Relaxed structures: Fm-3m Au(111) on P-6m2 GaSe(0001)

7 cells of Au(111) on 4 of GaSe(0001), with [3-1-2] along [11-20]; the film is strained by −2.2% and −2.2% in the plane and +3.0% along its normal. The learned potential PET-MAD placed the film on the substrate, for up to three pairs of terminations. DFT then relaxed up to 6 Å on each side of the interface, with the rest of the substrate held and the rest of the film rigid, and the same atoms of each slab alone.

The interface (Au35Ga32Se32), relaxed in r2SCAN+rVV10:
99
Lattice="7.5196 0 0 -3.7598 6.5122 0 0 0 56" pbc="T T F"
Se -0.001 0.003 7.097
Se 3.759 0.003 7.097
Se -1.881 3.259 7.097
Se 1.879 3.259 7.097
Ga -0.002 2.173 8.259
Ga 3.758 2.173 8.259
Ga -1.882 5.429 8.259
Ga 1.878 5.429 8.259
Ga 0.001 2.171 10.699
Ga 3.761 2.171 10.699
Ga -1.879 5.427 10.699
Ga 1.881 5.427 10.699
Se 0 0 11.86
Se 3.76 0 11.86
Se -1.88 3.256 11.86
Se 1.88 3.256 11.86
Se 1.88 1.085 15.127
Se 5.64 1.085 15.127
Se 0 4.341 15.127
Se 3.76 4.341 15.127
Ga 0 0 16.285
Ga 3.76 0 16.285
Ga -1.88 3.256 16.285
Ga 1.88 3.256 16.285
Ga 0 0 18.717
Ga 3.76 0 18.717
Ga -1.88 3.256 18.717
Ga 1.88 3.256 18.717
Se 1.88 1.085 19.875
Se 5.64 1.085 19.875
Se 0 4.341 19.875
Se 3.76 4.341 19.875
Se 0 0 23.142
Se 3.76 0 23.142
Se -1.88 3.256 23.142
Se 1.88 3.256 23.142
Ga 0 2.171 24.3
Ga 3.76 2.171 24.3
Ga -1.88 5.427 24.3
Ga 1.88 5.427 24.3
Ga 0 2.171 26.731
Ga 3.76 2.171 26.731
Ga -1.88 5.427 26.731
Ga 1.88 5.427 26.731
Se 0 0 27.888
Se 3.76 0 27.888
Se -1.88 3.256 27.888
Se 1.88 3.256 27.888
Se 1.88 1.085 31.155
Se 5.64 1.085 31.155
Se 0 4.341 31.155
Se 3.76 4.341 31.155
Ga 0.001 0.001 32.312
Ga 1.879 3.256 32.31
Ga 5.639 3.256 32.312
Ga 0 6.511 32.314
Ga 0.002 0 34.747
Ga 1.881 3.255 34.742
Ga 5.636 3.252 34.746
Ga 0.003 6.509 34.751
Se 1.885 1.09 35.91
Se 5.643 1.083 35.909
Se -0.001 4.33 35.909
Se 3.754 4.343 35.908
Au 7.004 0.843 39.004
Au 2.171 1.775 38.971
Au 4.854 2.704 39.013
Au 0.019 3.633 38.968
Au 2.706 4.568 38.986
Au -2.127 5.495 39.015
Au 0.558 6.424 39.02
Au 2.682 0.204 41.482
Au 5.371 1.131 41.491
Au 0.537 2.064 41.463
Au 3.219 2.99 41.47
Au -1.608 3.922 41.478
Au 1.073 4.849 41.473
Au 3.756 5.781 41.48
Au 1.052 0.463 43.893
Au 3.738 1.393 43.893
Au -1.096 2.323 43.893
Au 1.589 3.253 43.893
Au 4.275 4.184 43.893
Au -0.559 5.114 43.893
Au 2.126 6.044 43.893
Au 6.967 0.77 46.345
Au 2.133 1.701 46.345
Au 4.818 2.631 46.345
Au -0.016 3.561 46.345
Au 2.67 4.492 46.345
Au -2.164 5.422 46.345
Au 0.521 6.352 46.345
Au 2.671 0.152 48.86
Au 5.356 1.082 48.86
Au 0.522 2.013 48.86
Au 3.208 2.943 48.86
Au -1.626 3.873 48.86
Au 1.059 4.803 48.86
Au 3.745 5.734 48.86

The strained slab of Fm-3m Au(111) alone (Au35), relaxed in r2SCAN+rVV10:
35
Lattice="7.5196 0 0 -3.7598 6.5122 0 0 0 23.04" pbc="T T F"
Au 6.981 0.863 6.6
Au 2.147 1.793 6.6
Au 4.832 2.724 6.6
Au -0.002 3.654 6.6
Au 2.684 4.584 6.6
Au -2.15 5.515 6.6
Au 0.535 6.445 6.6
Au 2.678 0.237 9.091
Au 5.364 1.167 9.091
Au 0.53 2.098 9.091
Au 3.216 3.028 9.091
Au -1.618 3.958 9.091
Au 1.067 4.889 9.091
Au 3.753 5.819 9.091
Au 1.064 0.538 11.52
Au 3.75 1.468 11.52
Au -1.084 2.398 11.52
Au 1.601 3.329 11.52
Au 4.287 4.259 11.52
Au -0.547 5.189 11.52
Au 2.138 6.12 11.52
Au 6.979 0.846 13.972
Au 2.145 1.776 13.972
Au 4.83 2.706 13.972
Au -0.004 3.637 13.972
Au 2.682 4.567 13.972
Au -2.152 5.497 13.972
Au 0.533 6.428 13.972
Au 2.683 0.227 16.487
Au 5.368 1.157 16.487
Au 0.534 2.088 16.487
Au 3.22 3.018 16.487
Au -1.614 3.948 16.487
Au 1.071 4.879 16.487
Au 3.757 5.809 16.487

The interface (Au35Ga32Se32), relaxed in r2SCAN+rVV10:
99
Lattice="7.5196 0 0 -3.7598 6.5122 0 0 0 56" pbc="T T F"
Se 1.879 1.089 7.097
Se 5.638 1.089 7.097
Se -0.001 4.345 7.097
Se 3.759 4.345 7.097
Ga 3.757 0.003 8.259
Ga 7.517 0.003 8.259
Ga 1.877 3.259 8.259
Ga 5.637 3.259 8.259
Ga 0.001 0 10.699
Ga 3.761 0 10.699
Ga -1.879 3.256 10.699
Ga 1.881 3.256 10.699
Se 1.88 1.085 11.86
Se 5.64 1.085 11.86
Se 0 4.341 11.86
Se 3.76 4.341 11.86
Se 0 0 15.127
Se 3.76 0 15.127
Se -1.88 3.256 15.127
Se 1.88 3.256 15.127
Ga 0 2.171 16.284
Ga 3.76 2.171 16.284
Ga -1.88 5.427 16.284
Ga 1.88 5.427 16.284
Ga 0 2.171 18.716
Ga 3.76 2.171 18.716
Ga -1.88 5.427 18.716
Ga 1.88 5.427 18.716
Se 0 0 19.873
Se 3.76 0 19.873
Se -1.88 3.256 19.873
Se 1.88 3.256 19.873
Se 1.88 1.085 23.14
Se 5.64 1.085 23.14
Se 0 4.341 23.14
Se 3.76 4.341 23.14
Ga 0 0 24.298
Ga 3.76 0 24.298
Ga -1.88 3.256 24.298
Ga 1.88 3.256 24.298
Ga 0 0 26.73
Ga 3.76 0 26.73
Ga -1.88 3.256 26.73
Ga 1.88 3.256 26.73
Se 1.88 1.085 27.888
Se 5.64 1.085 27.888
Se 0 4.341 27.888
Se 3.76 4.341 27.888
Se 0 0 31.155
Se 3.76 0 31.155
Se -1.88 3.256 31.155
Se 1.88 3.256 31.155
Ga 0 2.171 32.309
Ga 3.759 2.171 32.312
Ga -1.88 5.426 32.312
Ga 1.881 5.428 32.312
Ga 0.003 2.168 34.742
Ga 3.76 2.168 34.748
Ga -1.874 5.422 34.748
Ga 1.884 5.428 34.748
Se 0.011 0.003 35.91
Se 5.643 3.245 35.91
Se 1.875 3.258 35.909
Se 0.003 6.51 35.908
Au 0.547 0.623 38.973
Au 3.23 1.553 39.012
Au 5.914 2.481 38.974
Au 1.082 3.416 38.971
Au 3.768 4.345 39.016
Au -1.067 5.272 39.014
Au 1.619 6.204 39.012
Au 6.437 0.908 41.468
Au 1.599 1.835 41.466
Au 4.291 2.766 41.479
Au -0.545 3.695 41.467
Au 2.136 4.624 41.478
Au -2.697 5.561 41.48
Au -0.009 6.487 41.491
Au 2.124 0.235 43.892
Au 4.81 1.165 43.892
Au -0.024 2.096 43.892
Au 2.661 3.026 43.892
Au -2.173 3.957 43.892
Au 0.513 4.887 43.892
Au 3.198 5.817 43.892
Au 0.519 0.543 46.344
Au 3.205 1.474 46.344
Au 5.89 2.404 46.344
Au 1.056 3.334 46.344
Au 3.742 4.264 46.344
Au -1.092 5.195 46.344
Au 1.593 6.125 46.344
Au 6.428 0.855 48.859
Au 1.594 1.785 48.859
Au 4.28 2.716 48.859
Au -0.554 3.646 48.859
Au 2.131 4.576 48.859
Au -2.703 5.506 48.859
Au -0.017 6.437 48.859
